Relaxed surfaces of Cu9Te (P4/nmm)

Miller indices refer to the conventional cell with roughly a = 3.6 Å, c = 20.4 Å. A slab's termination, or an adsorbate's site, needn't be the most stable one. Unless it was free, the lattice is the bulk crystal's, which may come from another functional.

A (001) slab (18 Cu and 2 Te atoms), relaxed in r2SCAN:
20
Lattice="3.6553 0 0 0 3.6553 0 0 0 31.7729" pbc="T T F"
Te 2.742 2.742 7.129
Cu 2.742 0.914 8.97
Cu 0.914 2.742 8.97
Cu 0.914 0.914 10.742
Cu 2.742 2.742 10.699
Cu 2.742 0.914 12.439
Cu 0.914 2.742 12.439
Cu 2.742 2.742 14.149
Cu 0.914 0.914 14.17
Cu 2.742 0.914 15.886
Cu 0.914 2.742 15.886
Cu 0.914 0.914 17.624
Cu 2.742 2.742 17.603
Cu 2.742 0.914 19.334
Cu 0.914 2.742 19.334
Cu 2.742 2.742 21.031
Cu 0.914 0.914 21.074
Cu 2.742 0.914 22.803
Cu 0.914 2.742 22.803
Te 0.914 0.914 24.644

A (101) slab (54 Cu and 6 Te atoms), relaxed in r2SCAN:
60
Lattice="3.6553 0 0 0 20.9224 0 0 0 25.6751" pbc="T T F"
Cu 0.914 3.495 6.873
Cu 2.742 5.005 7.338
Te 0.914 1.107 7.724
Cu 0.914 6.515 7.751
Cu 2.742 8.163 8.147
Cu 2.742 2.739 8.532
Cu 0.914 9.853 8.545
Cu 2.742 11.56 8.956
Cu 0.914 4.389 9.086
Cu 0.914 13.211 9.34
Te 2.742 17.92 9.355
Cu 2.742 6.078 9.496
Cu 2.742 14.792 9.651
Cu 0.914 16.309 9.73
Cu 0.914 7.754 9.845
Cu 2.742 9.461 10.232
Cu 0.914 2.146 10.253
Cu 0.914 11.138 10.636
Cu 2.742 3.918 10.776
Cu 2.742 12.854 11.065
Cu 0.914 5.639 11.208
Cu 0.914 14.552 11.428
Cu 2.742 7.367 11.593
Cu 2.742 16.389 11.6
Te 0.914 0.052 11.819
Cu 0.914 9.058 11.973
Cu 2.742 1.803 12.157
Cu 2.742 10.778 12.371
Cu 0.914 3.461 12.49
Cu 0.914 12.49 12.779
Cu 2.742 5.24 12.896
Cu 2.742 14.268 13.185
Cu 0.914 6.952 13.304
Cu 0.914 15.926 13.518
Cu 2.742 8.671 13.702
Te 2.742 17.678 13.856
Cu 0.914 1.341 14.075
Cu 0.914 10.363 14.082
Cu 2.742 3.177 14.248
Cu 2.742 12.09 14.467
Cu 0.914 4.875 14.61
Cu 0.914 13.811 14.899
Cu 2.742 6.592 15.039
Cu 0.914 8.268 15.443
Cu 2.742 15.583 15.422
Cu 2.742 9.976 15.83
Cu 2.742 1.42 15.945
Cu 0.914 2.937 16.024
Cu 0.914 11.651 16.179
Cu 2.742 4.519 16.335
Te 0.914 20.731 16.32
Cu 2.742 13.34 16.589
Cu 0.914 6.169 16.72
Cu 2.742 7.876 17.13
Cu 0.914 14.99 17.143
Cu 0.914 9.566 17.528
Cu 2.742 11.215 17.924
Te 2.742 16.622 17.951
Cu 0.914 12.725 18.337
Cu 2.742 14.235 18.802

A (111) slab (72 Cu and 8 Te atoms), relaxed in r2SCAN with the first 32 atoms held:
80
Lattice="5.1694 0 0 2.5847 20.7621 0 0 0 24.0908" pbc="T T F"
Cu 2.585 14.853 10.123
Cu 5.169 14.887 10.127
Cu 1.292 6.152 10.333
Cu 3.877 6.152 10.333
Te 5.169 18.426 10.571
Cu 1.292 9.577 10.763
Cu 3.877 9.577 10.763
Te 5.169 0.727 10.955
Cu 3.877 13.001 11.193
Cu 6.462 13.001 11.193
Cu 2.585 4.301 11.404
Cu 5.169 4.267 11.399
Cu 3.877 16.441 11.624
Cu 6.462 16.441 11.624
Cu 2.585 7.711 11.832
Cu 5.169 7.691 11.829
Cu 2.585 11.14 12.262
Cu 5.169 11.12 12.259
Cu 1.292 2.391 12.466
Cu 3.877 2.391 12.466
Cu 5.169 14.531 12.687
Cu 2.585 14.565 12.691
Cu 1.292 5.831 12.898
Cu 3.877 5.831 12.898
Te 2.585 18.104 13.135
Cu 1.292 9.255 13.328
Cu 3.877 9.255 13.328
Te 2.585 0.406 13.52
Cu 3.877 12.679 13.757
Cu 6.462 12.679 13.757
Cu 2.585 3.945 13.964
Cu 5.169 3.979 13.968
Te 2.585 17.199 6.795
Cu 1.234 4.224 6.892
Cu 3.936 4.224 6.892
Cu 5.169 11.719 7.28
Cu 2.585 11.774 7.303
Te 2.585 2.159 7.531
Cu 2.585 14.935 7.634
Cu 5.169 15.162 7.64
Cu 1.271 6.484 7.829
Cu 3.899 6.484 7.829
Cu 1.304 9.848 8.208
Cu 3.866 9.848 8.208
Cu 3.917 13.272 8.685
Cu 6.422 13.272 8.685
Cu 2.585 4.609 8.921
Cu 5.169 4.623 8.909
Cu 3.861 16.855 9.01
Cu 6.478 16.855 9.01
Cu 2.585 8.012 9.238
Cu 5.169 8.05 9.273
Cu 2.585 11.415 9.732
Cu 5.169 11.399 9.738
Cu 1.314 2.651 9.84
Cu 3.855 2.651 9.84
Cu 3.899 16.18 14.25
Cu 6.44 16.18 14.25
Cu 2.585 7.432 14.353
Cu 5.169 7.416 14.358
Cu 2.585 10.782 14.818
Cu 5.169 10.819 14.853
Cu 1.276 1.976 15.08
Cu 3.893 1.976 15.08
Cu 2.585 14.209 15.182
Cu 5.169 14.222 15.17
Cu 1.332 5.56 15.406
Cu 3.837 5.56 15.406
Cu 1.281 8.984 15.883
Cu 3.888 8.984 15.883
Cu 3.855 12.348 16.262
Cu 6.484 12.348 16.262
Cu 2.585 3.669 16.45
Cu 5.169 3.897 16.457
Te 5.169 16.672 16.56
Cu 2.585 7.113 16.811
Cu 5.169 7.058 16.788
Cu 3.818 14.608 17.199
Cu 6.521 14.608 17.199
Te 5.169 1.633 17.296

A (100) slab (54 Cu and 6 Te atoms), relaxed in r2SCAN:
60
Lattice="3.6553 0 0 0 20.6006 0 0 0 23.3984" pbc="T T F"
Te 2.742 2.286 6.303
Cu 0.914 3.782 6.996
Cu 0.914 16.869 7.073
Cu 2.742 15.293 7.196
Cu 2.742 5.261 7.265
Cu 0.914 6.858 7.317
Cu 2.742 8.541 7.31
Cu 0.914 10.291 7.29
Cu 2.742 12.026 7.277
Cu 0.914 13.724 7.259
Te 0.914 19.015 8.422
Cu 2.742 3.272 8.816
Cu 2.742 17.242 8.86
Cu 0.914 8.578 9.05
Cu 2.742 10.298 9.024
Cu 0.914 12.046 9.023
Cu 0.914 15.503 9.03
Cu 0.914 5.088 9.059
Cu 2.742 6.816 9.087
Cu 2.742 13.758 9.054
Te 2.742 1.505 10.723
Cu 0.914 17.424 10.667
Cu 0.914 3.285 10.793
Cu 2.742 4.968 10.84
Cu 0.914 6.784 10.843
Cu 2.742 8.542 10.822
Cu 0.914 10.304 10.814
Cu 2.742 12.035 10.814
Cu 0.914 13.804 10.818
Cu 2.742 15.579 10.78
Cu 0.914 5.022 12.619
Cu 2.742 6.797 12.58
Cu 0.914 8.565 12.585
Cu 2.742 10.296 12.585
Cu 0.914 12.059 12.576
Cu 2.742 13.816 12.555
Cu 0.914 15.632 12.558
Cu 2.742 17.316 12.605
Cu 2.742 3.177 12.731
Te 0.914 19.096 12.675
Cu 0.914 6.843 14.345
Cu 2.742 12.023 14.348
Cu 0.914 13.785 14.311
Cu 2.742 15.513 14.34
Cu 2.742 5.098 14.368
Cu 2.742 8.554 14.376
Cu 0.914 10.302 14.374
Cu 0.914 3.359 14.538
Cu 0.914 17.328 14.583
Te 2.742 1.585 14.976
Cu 2.742 6.876 16.139
Cu 0.914 8.575 16.122
Cu 2.742 10.31 16.109
Cu 0.914 12.059 16.088
Cu 2.742 13.742 16.081
Cu 0.914 15.34 16.134
Cu 0.914 5.308 16.203
Cu 2.742 3.732 16.325
Cu 2.742 16.818 16.402
Te 0.914 18.315 17.096

A (110) slab (72 Cu and 8 Te atoms), relaxed in r2SCAN with the first 40 atoms held:
80
Lattice="5.1694 0 0 0 20.6006 0 0 0 23.3065" pbc="T T F"
Te 2.585 1.544 9.715
Cu 0 5.145 9.715
Cu 2.585 5.111 9.715
Cu 0 8.583 9.715
Cu 2.585 8.562 9.715
Cu 0 12.038 9.715
Cu 2.585 12.018 9.715
Cu 0 15.49 9.715
Cu 2.585 15.456 9.715
Te 0 19.057 9.715
Cu 1.292 3.382 11.007
Cu 3.877 3.382 11.007
Cu 1.292 6.849 11.007
Cu 3.877 6.849 11.007
Cu 1.292 10.3 11.007
Cu 3.877 10.3 11.007
Cu 1.292 13.751 11.007
Cu 3.877 13.751 11.007
Cu 1.292 17.218 11.007
Cu 3.877 17.218 11.007
Te 0 1.544 12.299
Cu 0 5.111 12.299
Cu 2.585 5.145 12.299
Cu 0 8.562 12.299
Cu 2.585 8.583 12.299
Cu 0 12.018 12.299
Cu 2.585 12.038 12.299
Cu 0 15.456 12.299
Cu 2.585 15.49 12.299
Te 2.585 19.057 12.299
Cu 1.292 3.382 13.592
Cu 3.877 3.382 13.592
Cu 1.292 6.849 13.592
Cu 3.877 6.849 13.592
Cu 1.292 10.3 13.592
Cu 3.877 10.3 13.592
Cu 1.292 13.751 13.592
Cu 3.877 13.751 13.592
Cu 1.292 17.218 13.592
Cu 3.877 17.218 13.592
Te 0 3.19 6.135
Te 2.585 17.411 6.135
Cu 2.585 5.129 7.196
Cu 0 5.347 7.218
Cu 0 8.531 7.238
Cu 2.585 8.585 7.215
Cu 0 12.016 7.215
Cu 2.585 12.07 7.238
Cu 2.585 15.254 7.218
Cu 0 15.471 7.196
Cu 1.273 3.302 8.375
Cu 3.896 3.302 8.375
Cu 1.328 6.879 8.449
Cu 3.842 6.879 8.449
Cu 1.292 10.3 8.389
Cu 3.877 10.3 8.389
Cu 1.257 13.722 8.449
Cu 3.913 13.722 8.449
Cu 1.312 17.299 8.375
Cu 3.858 17.299 8.375
Cu 2.585 5.145 14.798
Cu 0 5.169 14.823
Cu 2.585 15.432 14.823
Cu 0 15.456 14.798
Cu 0 8.592 14.893
Cu 2.585 8.554 14.919
Cu 0 12.047 14.919
Cu 2.585 12.009 14.893
Te 2.585 2.556 15.827
Te 0 18.045 15.827
Cu 1.276 6.862 16.124
Cu 3.894 6.862 16.124
Cu 1.292 10.3 16.073
Cu 3.877 10.3 16.073
Cu 1.309 13.739 16.124
Cu 3.86 13.739 16.124
Cu 1.234 4.501 16.765
Cu 3.935 4.501 16.765
Cu 1.35 16.1 16.765
Cu 3.819 16.1 16.765

A (102) slab (54 Cu and 6 Te atoms), relaxed in r2SCAN with the first 34 atoms held:
60
Lattice="3.6553 0 0 0 21.8593 0 0 0 28.7292" pbc="T T F"
Cu 2.742 12.654 11.213
Cu 0.914 3.288 11.768
Cu 0.914 8.79 11.781
Cu 0.914 14.26 11.783
Cu 2.742 4.927 12.349
Cu 2.742 10.428 12.362
Cu 2.742 15.921 12.372
Cu 0.914 1.048 12.912
Cu 0.914 6.541 12.922
Cu 0.914 12.043 12.935
Cu 2.742 2.709 13.502
Cu 2.742 8.179 13.503
Cu 2.742 13.681 13.517
Te 0.914 20.564 14.02
Cu 0.914 4.315 14.072
Cu 0.914 9.798 14.078
Cu 0.914 15.31 14.095
Cu 2.742 0.437 14.635
Cu 2.742 5.949 14.651
Cu 2.742 11.431 14.658
Te 2.742 17.043 14.709
Cu 0.914 2.066 15.213
Cu 0.914 7.568 15.226
Cu 0.914 13.037 15.228
Cu 2.742 3.704 15.794
Cu 2.742 9.206 15.807
Cu 2.742 14.699 15.817
Cu 0.914 5.319 16.367
Cu 0.914 10.82 16.38
Cu 0.914 21.685 16.357
Cu 2.742 1.487 16.947
Cu 2.742 6.957 16.948
Cu 2.742 12.458 16.961
Cu 0.914 3.093 17.516
Te 0.914 2.42 6.465
Cu 2.742 3.528 7.671
Cu 0.914 4.82 8.41
Cu 2.742 6.261 9.002
Cu 0.914 2.44 9.193
Cu 0.914 7.79 9.557
Cu 2.742 4.016 10.067
Cu 2.742 9.397 10.132
Te 0.914 0.172 10.389
Cu 0.914 5.582 10.679
Cu 0.914 11.013 10.703
Cu 2.742 1.769 11.134
Cu 2.742 7.204 11.247
Cu 0.914 8.543 17.482
Cu 0.914 13.978 17.595
Cu 2.742 4.734 18.027
Cu 2.742 10.165 18.05
Te 2.742 15.574 18.34
Cu 0.914 6.35 18.597
Cu 0.914 11.731 18.662
Cu 2.742 7.957 19.173
Cu 2.742 13.307 19.536
Cu 0.914 9.486 19.727
Cu 2.742 10.927 20.32
Cu 0.914 12.219 21.058
Te 2.742 13.327 22.264
